Relaxed structures from a DFT study of BH2 adsorbed on Ru(0001) precovered with 2.5 acac per nm²

They can include metastable forms and reference structures, such as a clean host or a free molecule. Learned potentials proposed many of the starting structures, and made any amorphous part.

A slab (BC20H30O8Ru100), relaxed in rev-vdW-DF2 with the first 50 atoms held:
159
Lattice="13.5531 0 0 -6.7765 11.7373 0 0 0 25" pbc="T T F"
Ru 0 1.565 6
Ru 2.711 1.565 6
Ru 5.421 1.565 6
Ru 8.132 1.565 6
Ru 10.842 1.565 6
Ru -1.355 3.912 6
Ru 1.355 3.912 6
Ru 4.066 3.912 6
Ru 6.777 3.912 6
Ru 9.487 3.912 6
Ru -2.711 6.26 6
Ru 0 6.26 6
Ru 2.711 6.26 6
Ru 5.421 6.26 6
Ru 8.132 6.26 6
Ru -4.066 8.607 6
Ru -1.355 8.607 6
Ru 1.355 8.607 6
Ru 4.066 8.607 6
Ru 6.776 8.607 6
Ru -5.421 10.955 6
Ru -2.711 10.955 6
Ru 0 10.955 6
Ru 2.711 10.955 6
Ru 5.421 10.955 6
Ru 1.355 0.782 8.138
Ru 4.066 0.782 8.138
Ru 6.777 0.782 8.138
Ru 9.487 0.782 8.138
Ru 12.198 0.782 8.138
Ru 0 3.13 8.138
Ru 2.711 3.13 8.138
Ru 5.421 3.13 8.138
Ru 8.132 3.13 8.138
Ru 10.843 3.13 8.138
Ru -1.355 5.477 8.138
Ru 1.355 5.477 8.138
Ru 4.066 5.477 8.138
Ru 6.777 5.477 8.138
Ru 9.487 5.477 8.138
Ru -2.711 7.825 8.138
Ru 0 7.825 8.138
Ru 2.711 7.825 8.138
Ru 5.421 7.825 8.138
Ru 8.132 7.825 8.138
Ru -4.066 10.172 8.138
Ru -1.355 10.172 8.138
Ru 1.355 10.172 8.138
Ru 4.066 10.172 8.138
Ru 6.777 10.172 8.138
Ru 6.777 3.919 10.25
Ru 2.697 10.948 10.25
Ru 5.429 1.543 10.272
Ru 0.015 1.573 10.273
Ru 2.717 1.567 10.256
Ru 8.109 1.56 10.259
Ru 10.85 1.571 10.257
Ru -1.354 3.917 10.322
Ru 1.338 3.904 10.278
Ru 4.055 3.913 10.269
Ru 9.488 3.908 10.265
Ru -2.709 6.264 10.28
Ru -0.007 6.261 10.288
Ru 2.716 6.264 10.282
Ru 5.414 6.263 10.267
Ru 8.119 6.272 10.263
Ru -4.066 8.612 10.284
Ru -1.362 8.607 10.277
Ru 1.355 8.6 10.288
Ru 4.067 8.598 10.274
Ru 6.772 8.606 10.291
Ru -5.411 10.952 10.252
Ru -2.706 10.952 10.253
Ru -0.008 10.963 10.288
Ru 5.431 10.956 10.27
Ru 9.519 0.787 12.311
Ru 12.184 0.774 12.289
Ru 2.722 3.108 12.301
Ru 5.433 3.152 12.316
Ru 8.181 3.174 12.338
Ru 4.069 5.439 12.342
Ru 6.818 5.477 12.301
Ru 9.433 5.5 12.305
Ru -0.006 7.843 12.345
Ru 2.749 7.814 12.341
Ru 8.13 7.821 12.317
Ru -1.372 10.188 12.322
Ru 1.375 10.187 12.344
Ru 4.099 10.209 12.311
Ru 6.789 10.183 12.301
Ru 4.041 0.77 12.358
Ru -0.005 3.075 12.379
Ru 10.761 3.12 12.36
Ru 1.368 5.441 12.352
Ru -1.391 5.479 12.404
Ru -2.727 7.845 12.364
Ru -4.061 10.215 12.381
Ru 1.349 0.792 12.452
Ru 5.468 7.807 12.472
Ru 6.8 0.758 12.592
B 5.247 1.705 13.849
H 5.483 3.067 14.02
O 9.291 2.81 14.089
H 1.973 5.582 14.162
C 9.223 1.408 14.341
O 3.117 7.811 14.339
C 0.715 0.195 14.434
O 0.037 2.534 14.379
O -0.013 7.662 14.385
C 4.381 8.225 14.421
O 1.53 10.363 14.351
H 3.995 10.391 14.425
C 1.058 1.643 14.459
O 4.25 5.276 14.482
C -0.134 6.363 14.481
O -2.783 7.685 14.46
O -4.256 10.349 14.521
C 7.808 0.97 14.583
C -1.417 5.702 14.608
C 5.494 7.296 14.648
H 13.205 0.059 14.696
C -2.653 6.433 14.735
C 0.674 11.32 14.684
H 2.654 3.048 14.943
C 1.083 5.588 14.891
H 5.028 1.467 15.011
H -1.403 4.694 15.032
C 5.204 5.93 15.002
C 4.524 9.601 15.018
H -0.967 9.956 15.048
H 8.801 6.194 15.133
H 6.365 7.73 15.148
C -5.185 10.951 15.109
H 11.228 1.325 15.186
H 7.226 1.654 15.218
H 0.852 4.56 15.187
H 5.571 9.89 15.156
C 2.2 2.117 15.327
H 9.749 4.673 15.337
H 2.996 1.367 15.403
C 10.188 1.087 15.467
C 9.759 5.766 15.463
C -0.462 10.807 15.536
H 6.766 4.605 15.571
H 1.592 6.156 15.689
H 10.11 0.037 15.769
H -1.192 11.575 15.802
H 3.988 9.612 15.987
C 6.005 5.234 16.069
H 9.924 1.713 16.342
H 1.803 2.338 16.337
H 9.883 5.995 16.538
H -0.007 10.4 16.458
H 5.348 4.559 16.634
C -5.397 10.667 16.568
H 6.516 5.933 16.743
H 7.095 10.454 16.771
H -4.773 9.823 16.889
H -5.141 11.562 17.16

A slab (BC20H30O8Ru100), relaxed in rev-vdW-DF2 with the first 50 atoms held:
159
Lattice="13.5531 0 0 -6.7765 11.7373 0 0 0 25" pbc="T T F"
Ru 0 1.565 6
Ru 2.711 1.565 6
Ru 5.421 1.565 6
Ru 8.132 1.565 6
Ru 10.842 1.565 6
Ru -1.355 3.912 6
Ru 1.355 3.912 6
Ru 4.066 3.912 6
Ru 6.777 3.912 6
Ru 9.487 3.912 6
Ru -2.711 6.26 6
Ru 0 6.26 6
Ru 2.711 6.26 6
Ru 5.421 6.26 6
Ru 8.132 6.26 6
Ru -4.066 8.607 6
Ru -1.355 8.607 6
Ru 1.355 8.607 6
Ru 4.066 8.607 6
Ru 6.776 8.607 6
Ru -5.421 10.955 6
Ru -2.711 10.955 6
Ru 0 10.955 6
Ru 2.711 10.955 6
Ru 5.421 10.955 6
Ru 1.355 0.782 8.138
Ru 4.066 0.782 8.138
Ru 6.777 0.782 8.138
Ru 9.487 0.782 8.138
Ru 12.198 0.782 8.138
Ru 0 3.13 8.138
Ru 2.711 3.13 8.138
Ru 5.421 3.13 8.138
Ru 8.132 3.13 8.138
Ru 10.843 3.13 8.138
Ru -1.355 5.477 8.138
Ru 1.355 5.477 8.138
Ru 4.066 5.477 8.138
Ru 6.777 5.477 8.138
Ru 9.487 5.477 8.138
Ru -2.711 7.825 8.138
Ru 0 7.825 8.138
Ru 2.711 7.825 8.138
Ru 5.421 7.825 8.138
Ru 8.132 7.825 8.138
Ru -4.066 10.172 8.138
Ru -1.355 10.172 8.138
Ru 1.355 10.172 8.138
Ru 4.066 10.172 8.138
Ru 6.777 10.172 8.138
Ru 5.44 1.572 10.247
Ru 0.015 1.567 10.299
Ru 2.705 1.567 10.259
Ru 8.13 1.558 10.275
Ru 10.831 1.574 10.273
Ru -1.361 3.901 10.283
Ru 1.34 3.915 10.258
Ru 4.064 3.907 10.272
Ru 6.762 3.919 10.309
Ru 9.495 3.904 10.296
Ru -2.703 6.257 10.284
Ru -0.005 6.263 10.27
Ru 2.701 6.267 10.265
Ru 5.428 6.263 10.287
Ru 8.131 6.253 10.288
Ru -4.057 8.598 10.283
Ru -1.351 8.596 10.279
Ru 1.355 8.598 10.272
Ru 4.071 8.604 10.283
Ru 6.774 8.605 10.283
Ru -5.411 10.955 10.271
Ru -2.711 10.952 10.259
Ru 0.015 10.955 10.253
Ru 2.696 10.951 10.266
Ru 5.43 10.956 10.255
Ru 4.101 0.785 12.335
Ru 12.203 0.766 12.303
Ru 0.029 3.129 12.313
Ru 2.736 3.159 12.335
Ru -1.326 5.443 12.343
Ru 1.381 5.472 12.296
Ru -2.673 7.816 12.343
Ru 8.145 7.831 12.34
Ru 2.703 7.865 12.311
Ru -4.051 10.18 12.34
Ru -1.305 10.22 12.328
Ru 1.36 10.15 12.308
Ru 4.052 10.191 12.32
Ru 6.773 10.181 12.315
Ru 9.516 0.732 12.398
Ru 1.38 0.779 12.419
Ru 6.742 0.752 12.356
Ru 5.351 3.112 12.364
Ru 8.119 3.119 12.362
Ru 10.868 3.093 12.383
Ru 9.507 5.449 12.357
Ru 4.026 5.496 12.352
Ru 6.769 5.471 12.402
Ru 5.408 7.85 12.356
Ru 0.053 7.823 12.451
B 8.031 1.561 13.834
O 4.088 11.657 13.987
O 3.77 2.789 14.109
H 8.123 2.931 14.069
H 10.138 5.516 14.177
H 3.429 5.7 14.278
H -1.578 10.445 14.335
C 3.631 1.406 14.364
O -0.943 5.282 14.425
O 5.394 7.698 14.439
O 8.16 7.68 14.386
O -2.312 7.804 14.353
C -1.075 8.284 14.428
O -4.111 10.406 14.359
C 2.188 1.021 14.489
O 11.032 2.809 14.473
C 8.056 6.385 14.508
C -4.987 11.389 14.542
C 6.781 5.713 14.596
C 5.517 6.403 14.562
H 6.773 10.138 14.58
C 0.081 7.432 14.666
C 9.277 5.623 14.932
C -0.032 6.025 14.925
C -0.993 9.697 14.948
H 8.092 1.157 14.977
H 1.529 1.748 14.988
H 6.775 4.707 15.019
C 4.301 5.653 15.018
H 0.935 7.924 15.138
H 0.03 10.065 15.088
C -6.287 10.956 15.166
H 13.344 0.051 15.304
H 5.571 1.152 15.322
H 4.479 4.602 15.271
H 9.045 4.622 15.304
C 3.941 11.635 15.302
H 1.427 4.529 15.42
H 2.7 9.925 15.414
C 4.501 1.021 15.544
H 4.415 9.56 15.579
C 11.018 2.385 15.662
H 9.816 6.236 15.674
H -2.467 11.722 15.842
C 0.894 5.362 15.911
H 3.872 6.204 15.873
H -1.549 9.729 15.904
C 3.64 10.289 15.871
C 10.837 1.031 16.079
H 7.487 10.48 16.139
H -2.072 4.368 16.344
H 1.618 6.062 16.343
H 4.237 1.676 16.397
H 0.288 4.925 16.721
C 11.174 3.407 16.77
H 3.534 10.315 16.963
H 10.761 0.879 17.157
H 10.217 3.533 17.304
H -1.64 3.068 17.511

A slab (BC20H30O8Ru100), relaxed in rev-vdW-DF2 with the first 50 atoms held:
159
Lattice="13.5531 0 0 -6.7765 11.7373 0 0 0 25" pbc="T T F"
Ru 0 1.565 6
Ru 2.711 1.565 6
Ru 5.421 1.565 6
Ru 8.132 1.565 6
Ru 10.842 1.565 6
Ru -1.355 3.912 6
Ru 1.355 3.912 6
Ru 4.066 3.912 6
Ru 6.777 3.912 6
Ru 9.487 3.912 6
Ru -2.711 6.26 6
Ru 0 6.26 6
Ru 2.711 6.26 6
Ru 5.421 6.26 6
Ru 8.132 6.26 6
Ru -4.066 8.607 6
Ru -1.355 8.607 6
Ru 1.355 8.607 6
Ru 4.066 8.607 6
Ru 6.776 8.607 6
Ru -5.421 10.955 6
Ru -2.711 10.955 6
Ru 0 10.955 6
Ru 2.711 10.955 6
Ru 5.421 10.955 6
Ru 1.355 0.782 8.138
Ru 4.066 0.782 8.138
Ru 6.777 0.782 8.138
Ru 9.487 0.782 8.138
Ru 12.198 0.782 8.138
Ru 0 3.13 8.138
Ru 2.711 3.13 8.138
Ru 5.421 3.13 8.138
Ru 8.132 3.13 8.138
Ru 10.843 3.13 8.138
Ru -1.355 5.477 8.138
Ru 1.355 5.477 8.138
Ru 4.066 5.477 8.138
Ru 6.777 5.477 8.138
Ru 9.487 5.477 8.138
Ru -2.711 7.825 8.138
Ru 0 7.825 8.138
Ru 2.711 7.825 8.138
Ru 5.421 7.825 8.138
Ru 8.132 7.825 8.138
Ru -4.066 10.172 8.138
Ru -1.355 10.172 8.138
Ru 1.355 10.172 8.138
Ru 4.066 10.172 8.138
Ru 6.777 10.172 8.138
Ru 6.777 3.919 10.249
Ru 2.697 10.948 10.25
Ru 5.429 1.543 10.272
Ru 0.015 1.573 10.273
Ru 2.717 1.567 10.256
Ru 8.109 1.561 10.259
Ru 10.85 1.572 10.257
Ru -1.354 3.917 10.322
Ru 1.338 3.904 10.278
Ru 4.055 3.913 10.269
Ru 9.488 3.908 10.265
Ru -2.709 6.264 10.28
Ru -0.007 6.261 10.288
Ru 2.716 6.264 10.282
Ru 5.414 6.263 10.267
Ru 8.119 6.272 10.263
Ru -4.066 8.612 10.284
Ru -1.362 8.607 10.277
Ru 1.355 8.6 10.288
Ru 4.067 8.598 10.274
Ru 6.772 8.606 10.291
Ru -5.411 10.952 10.252
Ru -2.706 10.953 10.253
Ru -0.008 10.963 10.288
Ru 5.432 10.956 10.27
Ru 9.519 0.788 12.311
Ru 12.185 0.775 12.289
Ru 2.721 3.108 12.301
Ru 5.433 3.152 12.316
Ru 8.181 3.174 12.338
Ru 4.069 5.44 12.343
Ru 6.818 5.477 12.301
Ru 9.433 5.5 12.305
Ru -0.006 7.843 12.344
Ru 2.748 7.814 12.34
Ru 8.13 7.821 12.317
Ru -1.372 10.188 12.322
Ru 1.375 10.187 12.344
Ru 4.099 10.209 12.312
Ru 6.789 10.183 12.302
Ru 4.041 0.77 12.358
Ru -0.005 3.075 12.379
Ru 10.761 3.12 12.36
Ru 1.368 5.441 12.352
Ru -1.391 5.479 12.404
Ru -2.727 7.845 12.364
Ru -4.061 10.215 12.381
Ru 1.349 0.792 12.452
Ru 5.468 7.807 12.472
Ru 6.8 0.759 12.593
B 5.247 1.705 13.849
H 5.483 3.068 14.02
O 9.291 2.81 14.089
H 1.972 5.582 14.162
C 9.223 1.409 14.341
O 3.115 7.811 14.339
C 0.719 0.195 14.435
O 0.035 2.532 14.379
O -0.013 7.662 14.385
C 4.378 8.226 14.421
O 1.528 10.364 14.351
H 3.988 10.392 14.422
C 1.057 1.644 14.46
O 4.252 5.278 14.482
C -0.134 6.363 14.481
O -2.783 7.686 14.46
O -4.248 10.352 14.521
C 7.808 0.971 14.584
C -1.418 5.703 14.608
C 5.493 7.3 14.649
H 13.21 0.055 14.698
C -2.654 6.434 14.735
C 0.672 11.321 14.683
H 2.652 3.053 14.941
C 1.082 5.587 14.891
H 5.027 1.468 15.011
H -1.404 4.694 15.032
C 5.205 5.934 15.002
C 4.519 9.604 15.016
H -0.971 9.958 15.045
H 8.801 6.195 15.132
H 6.363 7.735 15.148
C -5.175 10.956 15.111
H 11.228 1.325 15.185
H 7.226 1.655 15.218
H 0.85 4.56 15.187
H 5.565 9.896 15.153
C 2.199 2.122 15.327
H 9.749 4.675 15.339
H 2.996 1.373 15.407
C 10.188 1.088 15.467
C 9.758 5.768 15.463
C -0.463 10.808 15.535
H 6.763 4.602 15.568
H 1.591 6.155 15.69
H 10.11 0.039 15.771
H -1.193 11.577 15.802
H 3.983 9.615 15.984
C 6.008 5.238 16.067
H 9.925 1.715 16.341
H 1.801 2.345 16.337
H 9.882 5.998 16.539
H -0.01 10.399 16.456
H 5.351 4.569 16.639
C -5.387 10.67 16.57
H 6.526 5.937 16.735
H 7.134 10.322 16.742
H -4.677 9.91 16.918
H -5.27 11.595 17.158

A slab (BC20H30O8Ru100), relaxed in rev-vdW-DF2 with the first 50 atoms held:
159
Lattice="13.5531 0 0 -6.7765 11.7373 0 0 0 25" pbc="T T F"
Ru 0 1.565 6
Ru 2.711 1.565 6
Ru 5.421 1.565 6
Ru 8.132 1.565 6
Ru 10.842 1.565 6
Ru -1.355 3.912 6
Ru 1.355 3.912 6
Ru 4.066 3.912 6
Ru 6.777 3.912 6
Ru 9.487 3.912 6
Ru -2.711 6.26 6
Ru 0 6.26 6
Ru 2.711 6.26 6
Ru 5.421 6.26 6
Ru 8.132 6.26 6
Ru -4.066 8.607 6
Ru -1.355 8.607 6
Ru 1.355 8.607 6
Ru 4.066 8.607 6
Ru 6.776 8.607 6
Ru -5.421 10.955 6
Ru -2.711 10.955 6
Ru 0 10.955 6
Ru 2.711 10.955 6
Ru 5.421 10.955 6
Ru 1.355 0.782 8.138
Ru 4.066 0.782 8.138
Ru 6.777 0.782 8.138
Ru 9.487 0.782 8.138
Ru 12.198 0.782 8.138
Ru 0 3.13 8.138
Ru 2.711 3.13 8.138
Ru 5.421 3.13 8.138
Ru 8.132 3.13 8.138
Ru 10.843 3.13 8.138
Ru -1.355 5.477 8.138
Ru 1.355 5.477 8.138
Ru 4.066 5.477 8.138
Ru 6.777 5.477 8.138
Ru 9.487 5.477 8.138
Ru -2.711 7.825 8.138
Ru 0 7.825 8.138
Ru 2.711 7.825 8.138
Ru 5.421 7.825 8.138
Ru 8.132 7.825 8.138
Ru -4.066 10.172 8.138
Ru -1.355 10.172 8.138
Ru 1.355 10.172 8.138
Ru 4.066 10.172 8.138
Ru 6.777 10.172 8.138
Ru 6.777 3.919 10.25
Ru 2.697 10.948 10.25
Ru 5.429 1.543 10.272
Ru 0.015 1.573 10.273
Ru 2.717 1.567 10.256
Ru 8.109 1.56 10.259
Ru 10.85 1.571 10.257
Ru -1.354 3.917 10.322
Ru 1.338 3.904 10.278
Ru 4.055 3.913 10.269
Ru 9.488 3.908 10.265
Ru -2.709 6.264 10.28
Ru -0.007 6.261 10.288
Ru 2.716 6.264 10.282
Ru 5.414 6.263 10.267
Ru 8.119 6.272 10.263
Ru -4.066 8.612 10.284
Ru -1.362 8.607 10.277
Ru 1.355 8.6 10.288
Ru 4.067 8.598 10.274
Ru 6.772 8.606 10.291
Ru -5.411 10.952 10.252
Ru -2.706 10.953 10.253
Ru -0.008 10.963 10.288
Ru 5.432 10.956 10.27
Ru 9.519 0.787 12.311
Ru 12.185 0.774 12.289
Ru 2.721 3.108 12.301
Ru 5.433 3.152 12.316
Ru 8.181 3.174 12.338
Ru 4.069 5.439 12.343
Ru 6.818 5.477 12.301
Ru 9.433 5.5 12.305
Ru -0.006 7.843 12.345
Ru 2.748 7.814 12.341
Ru 8.13 7.821 12.317
Ru -1.372 10.188 12.322
Ru 1.375 10.187 12.344
Ru 4.099 10.209 12.311
Ru 6.789 10.182 12.302
Ru 4.041 0.77 12.358
Ru -0.005 3.075 12.379
Ru 10.761 3.12 12.36
Ru 1.368 5.441 12.352
Ru -1.391 5.479 12.404
Ru -2.727 7.845 12.364
Ru -4.061 10.214 12.381
Ru 1.349 0.792 12.453
Ru 5.468 7.807 12.472
Ru 6.8 0.758 12.593
B 5.247 1.705 13.849
H 5.482 3.067 14.021
O 9.291 2.81 14.089
H 1.973 5.582 14.162
C 9.223 1.408 14.341
O 3.117 7.811 14.339
C 0.721 0.196 14.436
O 0.034 2.531 14.378
O -0.014 7.662 14.385
C 4.38 8.225 14.421
O 1.53 10.363 14.351
H 3.992 10.391 14.427
C 1.057 1.645 14.46
O 4.251 5.277 14.482
C -0.134 6.363 14.48
O -2.784 7.685 14.46
O -4.246 10.353 14.522
C 7.808 0.97 14.584
C -1.417 5.702 14.608
C 5.494 7.297 14.648
H 13.213 0.053 14.699
C -2.654 6.433 14.736
C 0.674 11.32 14.684
H 2.651 3.055 14.938
C 1.083 5.588 14.891
H 5.027 1.467 15.011
H -1.403 4.694 15.032
C 5.204 5.931 15.003
C 4.522 9.601 15.019
H -0.966 9.955 15.047
H 8.802 6.195 15.138
H 6.365 7.731 15.147
C -5.172 10.957 15.112
H 11.228 1.325 15.185
H 7.226 1.654 15.219
H 0.851 4.561 15.187
H 5.569 9.893 15.156
C 2.199 2.124 15.326
H 9.749 4.674 15.339
H 2.996 1.376 15.407
C 10.189 1.088 15.467
C 9.759 5.766 15.466
C -0.462 10.807 15.536
H 6.764 4.604 15.572
H 1.591 6.156 15.689
H 10.111 0.039 15.77
H -1.193 11.575 15.801
H 3.987 9.611 15.988
C 6.004 5.236 16.069
H 9.925 1.714 16.341
H 1.801 2.35 16.335
H 9.886 5.994 16.541
H -0.007 10.401 16.458
H 5.347 4.563 16.637
C -5.381 10.674 16.572
H 6.518 5.936 16.741
H 7.144 10.312 16.743
H -4.662 9.925 16.923
H -5.279 11.602 17.157
